Computed properties of ScAg3P2O8 (C2/m)

This crystal was built from ScAg3As2O8 (C2/m; itself a constructed crystal) by replacing As by P.

We optimised the atoms and lattice with plane-wave HSE06 in VASP, keeping the symmetry. For comparison we relaxed it with r2SCAN (VASP) and the machine-learned potential SevenNet-l3i5.

Computing times, on virtual CPUs of a shared Intel Xeon server
Method | k-points | One run
HSE06 (VASP) | 3×3×2 | 8.3 min on 16 CPUs
r2SCAN (VASP) | 5×5×4 | 4 min on 2 CPUs
rMS-RPBEl (VASP) | 5×5×4 | 2.5 min on 4 CPUs
HSE12s (VASP) | 3×3×2 | 7.4 min on 12 CPUs
SevenNet-l3i5 | n/a | 1.1 s on 1 CPU
One run is the wall time to compute the 14-atom cell from scratch, at fixed geometry with those k-points, plus any analysis of its bands, orbitals and charges, which differs between methods. Semilocal runs correct the energies, forces and stresses of HSE06 (VASP) for a coarse k-mesh, and a single run's time leaves them out.

A machine-learned potential finds that this structure, once disturbed, distorts and gains at least 14 meV per atom. The formation energy's elemental references include orthorhombic P. The HSE06 k-mesh is coarse, which can put its gap about 0.05 eV off.

{"space_group": "C2/m (No. 12)", "abc_angstrom": [8.791, 5.526, 7.387], "angles": [90, 95.82, 90], "sites": [["O", "4i", 0.2217, 0, 0.4315], ["O", "4i", 0.245, 0, 0.0969], ["O", "8j", 0.4374, 0.2254, 0.3052], ["Sc", "2c", 0, 0, 0.5], ["P", "4i", 0.3329, 0, 0.2874], ["Ag", "2a", 0, 0, 0], ["Ag", "4i", 0.6527, 0, 0.1743]]}

Sc has 6 O at 2.06 to 2.13 Å; P has 4 O at 1.52 to 1.55 Å.

Band gap (eV): HSE06 gives 3.32, r2SCAN gives 2.10
Formation energy (eV/atom): HSE06 gives −2.028, r2SCAN gives −2.087, SevenNet-l3i5 gives −1.846
Volume per atom (Å³): HSE06 gives 12.75, r2SCAN gives 12.64, SevenNet-l3i5 gives 13.23
Harmonic-mean electron mass (m_e): r2SCAN gives 0.608

In HSE06 the gap is indirect; the conduction edge is mainly Ag s and O s.

At 0 K, PBEsol in the program VASP finds it unstable, with imaginary vibration at the zone centre (down to 87i cm⁻¹).